Relaxed point defects in WLu2Sc4N8 (Imm2)

Each is one defect in a periodic cell, named by the atoms that it adds and removes. Nearby atoms may have rearranged, and its site needn't be the most stable one. Unless it was free, the lattice is the bulk crystal's, which may come from another functional.

One interstitial He atom (HeLu8N32Sc16W4), relaxed in r2SCAN with the lattice free:
61
Lattice="-6.411 0.0001 -6.411 0 9.1359 6.4109 12.822 -18.2718 -12.8217" pbc="T T T"
N 6.411 -16 -16.052
Sc 8.063 -15.988 -14.498
Sc 4.849 -11.408 -14.408
N 9.617 -16 -12.846
N 3.206 -11.43 -12.846
N 6.411 -11.306 -12.846
N 4.975 -9.174 -11.41
N 7.847 -9.174 -11.41
Sc 4.849 -11.407 -11.284
Sc 7.973 -11.407 -11.284
Sc 1.653 -6.854 -11.194
Sc 4.766 -6.85 -11.201
N 11.052 -13.743 -11.076
W 9.616 -13.566 -9.641
N 9.617 -11.662 -9.641
N 6.411 -11.43 -9.642
Lu 6.411 -9.147 -9.639
N 0 -6.864 -9.64
N 3.205 -6.771 -9.641
N 1.77 -4.607 -8.205
N 4.635 -4.61 -8.211
Sc 4.759 -6.853 -8.088
Sc 1.645 -6.849 -8.08
Sc -1.557 -2.282 -7.992
Sc 1.557 -2.282 -7.992
N 7.846 -9.18 -7.871
N 11.386 -9.174 -7.872
Lu 9.615 -9.148 -6.436
W 6.411 -9.005 -6.436
N 6.411 -7.111 -6.436
N 3.205 -6.864 -6.436
He 6.411 -4.655 -6.432
Lu 3.202 -4.58 -6.436
N -3.206 -2.294 -6.435
N 0 -2.204 -6.435
N -1.436 -0.044 -5
N 1.436 -0.044 -5
Sc -1.557 -2.281 -4.878
Sc 1.557 -2.281 -4.878
Sc -4.766 2.286 -4.791
Sc -1.653 2.282 -4.783
N 4.634 -4.61 -4.658
N 8.188 -4.61 -4.658
Lu 6.411 -4.58 -3.226
W 3.206 -4.43 -3.231
N 3.205 -2.526 -3.23
N 0 -2.295 -3.229
Lu 0 -0.012 -3.232
N -3.205 2.365 -3.23
N -4.635 4.526 -1.801
N -1.77 4.529 -1.794
Sc -1.645 2.286 -1.67
Sc -4.849 6.864 -1.586
N 1.436 -0.038 -1.461
N 4.976 -0.044 -1.46
Lu 3.207 -0.012 -0.025
W 0 0.127 -0.025
N 0 2.039 -0.024
Lu -3.202 4.556 -0.025
N 1.77 4.528 1.746
Lu 0 4.556 3.177
